Relaxed structures: amorphous Fe72B18C10

A learned potential made each cell by melting and quenching, and DFT then relaxed it at 0 K.

A cell of the glass, with its volume free (18 B, 10 C and 72 Fe atoms), relaxed in r2SCAN:
100
Lattice="9.9801 0 0 0 9.9801 0 0 0 9.9801" pbc="T T T"
B 6.223 1.636 0.003
C 2.926 2.278 0.147
Fe 8.364 1.226 0.278
Fe 5.979 3.8 0.313
Fe 0.979 2.908 0.485
Fe 7.199 6.047 0.509
C 8.938 7.256 0.726
Fe 8.414 3.767 0.842
Fe 0.684 0.401 0.917
Fe 3.28 7.525 0.958
B 4.445 9.313 1.038
Fe 4.451 1.601 1.144
Fe 6.478 9.817 1.098
Fe 1.946 5.535 1.248
Fe 5.683 7.441 1.741
Fe 4.432 5.301 1.81
Fe 0.869 7.745 1.762
Fe 8.695 8.871 1.838
Fe 2.913 3.323 1.975
Fe 6.676 2.074 2.167
B 5.02 3.371 2.327
Fe 2.669 9.541 2.33
Fe 8.818 6.097 2.407
Fe 9.235 1.676 2.526
Fe 0.398 3.91 2.514
C 8.355 3.503 2.763
Fe 6.753 4.677 2.826
B 0.425 9.628 2.886
C 2.497 4.973 3.069
Fe 4.982 9.495 3.062
Fe 1.549 1.457 3.349
Fe 3.322 6.948 3.374
Fe 4.051 1.879 3.5
B 5.306 6.146 3.522
Fe 7.342 9.95 3.483
Fe 0.993 6.086 3.812
Fe 6.867 7.403 3.838
B 5.725 2.963 3.947
Fe 9.295 7.92 4.095
Fe 4.192 4.433 4.173
C 3.571 8.665 4.188
B 5.877 1.113 4.284
Fe 7.67 2.444 4.422
Fe 1.904 3.604 4.378
Fe 9.084 4.319 4.455
Fe 1.547 8.937 4.483
Fe 9.425 0.456 4.649
B 0.082 2.507 4.586
B 8.136 6.048 4.68
Fe 3.491 0.298 5.152
Fe 6.396 4.687 5.234
B 7.871 8.996 5.154
B 3.168 2.311 5.274
Fe 5.635 9.024 5.483
Fe 4.989 6.571 5.572
C 1.183 7.351 5.565
Fe 2.493 5.664 5.761
Fe 1.323 1.483 5.921
Fe 5.232 2.099 5.966
Fe 9.696 6.219 5.969
Fe 3.178 7.984 6.09
Fe 7.291 0.689 6.227
C 4.399 4.867 6.181
Fe 7.39 7.383 6.246
B 7.073 2.959 6.38
Fe 0.692 4.017 6.39
Fe 9.751 8.777 6.444
Fe 9.051 2.323 6.478
B 3.284 1.465 6.883
Fe 3.169 3.572 6.885
Fe 8.088 4.683 6.942
B 5.002 7.804 7.276
Fe 1.913 9.703 7.34
Fe 5.602 4.057 7.527
Fe 4.503 9.833 7.534
Fe 1.266 6.918 7.612
C 9.912 5.297 7.772
Fe 3.936 5.963 7.924
B 8.36 8.914 7.893
Fe 9.46 0.665 8.168
Fe 6.315 6.276 8.22
Fe 8.691 6.813 8.181
Fe 1.837 2.128 8.393
Fe 7.249 2.551 8.403
Fe 6.763 0.19 8.49
Fe 4.503 2.064 8.6
Fe 9.47 3.497 8.633
Fe 1.698 4.757 8.584
Fe 3.018 8.016 8.622
C 1.153 0.257 9.008
B 7.483 4.576 8.959
Fe 5.27 8.111 9.341
Fe 0.237 8.441 9.319
B 5.034 0.234 9.598
Fe 3.662 4.108 9.622
C 1.736 6.842 9.689
Fe 7.628 8.319 9.692
Fe 2.934 0.239 9.784
B 4.96 6.004 9.945
Fe 9.96 5.772 9.965

A cell of the glass, with its volume free (18 B, 10 C and 72 Fe atoms), relaxed in r2SCAN:
100
Lattice="9.986 0 0 0 9.986 0 0 0 9.986" pbc="T T T"
B 1.506 4.238 0.09
C 4.845 5.44 0.188
Fe 0.107 2.527 0.502
B 2.267 7.244 0.534
Fe 3.185 2.845 0.661
Fe 8.121 0.814 0.831
Fe 0.48 5.942 0.751
Fe 5.694 1.588 0.939
Fe 7.774 3.444 1.008
Fe 3.053 5.449 1.072
Fe 8.071 5.96 1.276
Fe 7.589 8.37 1.297
Fe 1.404 8.987 1.303
Fe 3.722 0.167 1.366
C 0.177 0.673 1.36
Fe 5.307 4.076 1.411
Fe 5.704 6.722 1.351
B 5.377 8.807 1.842
Fe 1.037 4.03 2.247
Fe 3.622 7.643 2.23
B 3.307 3.956 2.471
Fe 1.593 1.499 2.584
C 9.723 5.644 2.565
Fe 6.748 0.256 2.717
Fe 1.214 7.029 2.713
Fe 9.698 9.384 2.905
Fe 9.106 1.767 2.969
Fe 4.353 2.257 2.955
Fe 6.702 2.806 3.087
C 7.924 8.657 3.129
C 3.217 0.725 3.183
B 2.427 5.302 3.191
Fe 6.691 5.256 3.198
Fe 4.445 5.534 3.38
Fe 8.757 4.196 3.474
Fe 8.778 7.035 3.624
Fe 6.234 7.75 3.551
Fe 4.659 9.618 3.602
Fe 2.219 9.091 3.67
C 7.425 1.329 4.081
B 4.072 7.868 4.394
Fe 2.946 3.684 4.539
Fe 0.575 5.424 4.541
Fe 0.643 2.912 4.611
Fe 2.71 6.497 4.84
Fe 8.041 9.598 4.83
Fe 3.045 1.217 5.03
Fe 5.604 3.891 4.976
Fe 0.606 0.546 5.071
Fe 5.665 1.382 5.108
Fe 0.465 7.984 5.111
Fe 7.674 5.74 5.427
Fe 5.308 6.497 5.371
Fe 8.143 2.262 5.52
B 9.142 4.158 5.555
B 6.948 7.782 5.571
Fe 5.237 8.936 5.831
B 3.981 4.959 5.912
Fe 2.768 8.827 6.062
B 2.009 2.581 6.222
C 1.583 6.694 6.434
B 6.262 2.741 6.647
Fe 2.088 4.67 6.639
B 4.097 0.492 6.727
Fe 8.61 7.742 6.66
B 7.199 9.171 6.708
Fe 4.083 2.75 6.833
Fe 0.047 2.774 6.943
Fe 9.848 5.652 6.897
Fe 9.189 0.181 7.023
Fe 5.734 4.984 7.135
Fe 3.605 6.814 7.132
Fe 7.847 3.949 7.216
Fe 1.891 0.753 7.342
Fe 6.104 0.736 7.455
B 7.815 5.985 7.578
Fe 0.827 8.157 7.584
Fe 6.246 7.494 7.662
B 4.409 8.93 7.795
B 0.316 1.537 8.531
Fe 1.927 2.995 8.451
Fe 8.263 1.913 8.658
Fe 3.941 4.706 8.681
Fe 1.728 6.063 8.655
Fe 3.993 0.962 8.822
C 3.875 2.84 8.803
Fe 5.893 2.861 8.794
Fe 7.687 9.233 8.803
C 7.674 3.688 9.106
Fe 9.479 4.534 9.08
Fe 8.891 7.079 9.08
Fe 2.704 8.824 9.063
Fe 6.672 5.351 9.303
Fe 4.345 7.102 9.343
C 6.626 0.889 9.361
Fe 9.941 9.67 9.427
B 0.851 7.769 9.631
B 6.8 7.423 9.662
Fe 5.477 9.201 9.804
Fe 1.835 1.009 9.98

A cell of the glass, with its volume free (18 B, 10 C and 72 Fe atoms), relaxed in r2SCAN:
100
Lattice="9.9931 0 0 0 9.9931 0 0 0 9.9931" pbc="T T T"
Fe 1.682 2.408 0.238
Fe 8.935 2.635 0.212
Fe 1.145 5.749 0.215
B 1.714 9.063 0.161
Fe 8.007 9.789 0.264
C 4.22 4.156 0.52
Fe 3.918 9.055 0.528
B 3.911 1.174 0.601
B 5.906 6.262 1.213
Fe 7.765 4.823 1.27
Fe 6.854 2.173 1.564
Fe 3.41 5.531 1.553
B 4.315 7.314 1.574
Fe 2.276 0.526 1.697
Fe 0.356 4.009 1.742
Fe 2.09 7.685 1.709
B 8.349 8.179 1.727
Fe 6.141 8.446 1.653
Fe 3.556 2.839 1.8
Fe 5.584 4.229 1.868
Fe 0.198 9.255 1.865
Fe 9.492 6.501 2.07
B 7.344 6.739 2.069
C 1.629 2.494 2.216
Fe 9.841 1.592 2.312
B 1.485 5.76 2.28
Fe 5.024 0.71 2.372
B 8.472 3.215 2.483
Fe 7.915 9.9 2.793
C 4.141 4.485 3.108
B 8.854 4.807 3.116
Fe 5.263 6.326 3.223
Fe 4.148 8.494 3.311
C 3.35 0.316 3.38
Fe 2.265 4.07 3.387
B 6.068 9.379 3.67
Fe 4.949 2.728 3.822
Fe 7.59 1.88 3.875
Fe 7.002 4.215 3.852
Fe 2.555 6.648 3.941
Fe 7.309 7.695 3.907
Fe 1.859 9.238 3.907
Fe 2.097 1.724 4.007
Fe 9.748 8.096 4.007
Fe 0.482 5.557 4.096
Fe 9.568 3.24 4.576
Fe 9.86 0.64 4.667
Fe 4.517 0.398 4.986
Fe 4.022 4.843 4.998
C 4.265 6.835 5.008
Fe 8.485 6.041 5.145
Fe 7.307 9.885 5.332
C 5.79 3.902 5.438
Fe 6.076 5.88 5.473
Fe 5.486 8.243 5.584
Fe 1.54 4.137 5.665
Fe 3.434 2.626 5.782
Fe 2.979 8.194 5.817
B 0.945 9.032 5.78
B 8.41 1.798 5.893
B 1.148 2.167 5.911
Fe 6.231 2.04 5.956
Fe 0.955 6.873 6.144
B 7.329 7.457 6.14
Fe 7.696 3.938 6.315
B 9.728 4.947 6.296
Fe 8.987 8.65 6.297
Fe 2.382 0.504 6.424
C 5.836 0.04 6.609
B 3.034 4.511 6.95
Fe 0.052 0.759 7.085
Fe 4.016 6.393 7.053
Fe 5.015 3.974 7.242
Fe 9.686 3.072 7.386
Fe 4.664 1.358 7.531
Fe 6.636 6.115 7.7
Fe 8.96 6.781 7.69
Fe 7.779 0.941 7.826
Fe 4.368 8.943 7.76
Fe 2.164 2.715 7.865
Fe 1.194 5.104 7.855
Fe 6.872 8.686 7.867
Fe 1.095 8.756 7.891
C 0.784 6.849 8.438
B 8.958 9.164 8.357
Fe 6.868 3.043 8.593
Fe 2.773 0.494 8.939
Fe 8.623 4.79 9.013
Fe 3.31 4.941 9.004
Fe 2.595 7.331 9.058
Fe 4.316 2.709 9.375
B 0.52 3.844 9.351
Fe 4.999 7.123 9.502
Fe 0.242 0.541 9.579
Fe 5.818 4.914 9.558
C 5.984 8.771 9.646
Fe 5.677 0.648 9.687
C 7.361 1.565 9.738
Fe 7.504 7.128 9.906
Fe 9.855 7.87 9.89

A cell of the glass, with its volume free (18 B, 10 C and 72 Fe atoms), relaxed in r2SCAN:
100
Lattice="9.9815 0 0 0 9.9815 0 0 0 9.9815" pbc="T T T"
Fe 3.622 5.979 0.02
Fe 6.063 5.474 0.179
Fe 8.956 8.335 0.187
Fe 7.377 3.179 0.264
Fe 2.972 8.303 0.503
Fe 4.532 3.501 0.739
C 9.309 4.294 0.654
Fe 1.342 0.696 0.872
B 1.85 6.48 0.944
B 4.762 9.447 1.086
Fe 3.709 1.172 1.235
C 7.548 1.382 1.199
Fe 6.939 9.503 1.402
Fe 7.284 7.057 1.482
Fe 0.91 8.389 1.528
Fe 9.914 6.132 1.604
Fe 0.381 3.034 1.795
C 6.103 3.922 1.796
Fe 2.482 4.521 1.925
Fe 7.916 4.779 2.026
B 2.391 2.435 2.088
Fe 5.021 7.696 2.121
Fe 9.229 0.787 2.18
Fe 4.853 5.359 2.377
Fe 7.141 2.53 2.7
Fe 8.768 8.528 2.736
Fe 3.129 9.067 2.803
Fe 4.498 2.818 2.949
Fe 5.241 0.303 3.045
Fe 2.621 6.632 2.983
Fe 1.445 0.975 3.311
B 6.385 6.434 3.37
Fe 0.394 4.722 3.514
Fe 8.508 6.392 3.728
C 8.293 3.87 3.752
Fe 7.557 0.488 3.894
Fe 0.759 8.206 3.931
Fe 6.599 8.348 3.944
Fe 2.32 3.248 4.032
C 5.924 1.837 4.072
Fe 6.346 4.527 4.113
B 9.547 0.096 4.174
B 4.031 4.653 4.151
Fe 9.697 2.309 4.31
C 2.088 9.502 4.363
B 4.653 8.866 4.529
Fe 4.668 6.696 4.725
Fe 3.494 0.63 5.03
Fe 7.353 2.687 5.303
Fe 4.559 2.823 5.327
Fe 0.589 6.281 5.285
Fe 8.761 8.356 5.328
B 0.862 3.983 5.426
Fe 2.67 7.947 5.441
Fe 8.829 4.602 5.464
Fe 7.067 6.365 5.598
Fe 5.963 0.52 5.72
Fe 2.694 5.139 5.69
Fe 0.996 0.091 5.833
Fe 8.589 0.654 6.028
Fe 2.143 2.459 6.352
Fe 5.216 4.794 6.396
B 0.588 8.017 6.449
C 5.503 7.15 6.493
Fe 9.711 2.689 6.752
B 6.07 2.852 6.79
Fe 4.474 8.897 6.799
B 2.781 0.423 7.003
B 1.723 6.693 7.004
Fe 6.962 8.486 7.036
Fe 8.905 6.721 7.324
Fe 4.53 1.561 7.401
Fe 0.637 4.893 7.409
Fe 3.857 6.64 7.45
Fe 7.739 4.211 7.555
Fe 2.04 8.64 7.828
C 9.261 1.163 7.863
Fe 7.281 1.548 7.857
Fe 9.352 9.141 7.861
Fe 6.381 6.2 7.964
B 5.824 9.964 8.019
Fe 3.191 4.042 8.147
B 1.336 3.149 8.22
Fe 1.162 1.025 8.32
C 4.778 5.234 8.504
Fe 5.599 3.498 8.591
C 3.634 8.016 8.701
Fe 3.651 0.11 9.028
B 7.488 7.519 9.011
B 7.265 9.358 9.028
Fe 9.497 2.983 9.116
Fe 0.808 7.021 9.081
B 4.126 2.181 9.285
Fe 5.434 8.28 9.428
Fe 8.532 5.636 9.49
B 0.889 9.167 9.479
Fe 8.757 0.782 9.768
Fe 1.148 4.761 9.778
Fe 5.894 1.095 9.878
Fe 2.251 2.653 9.963
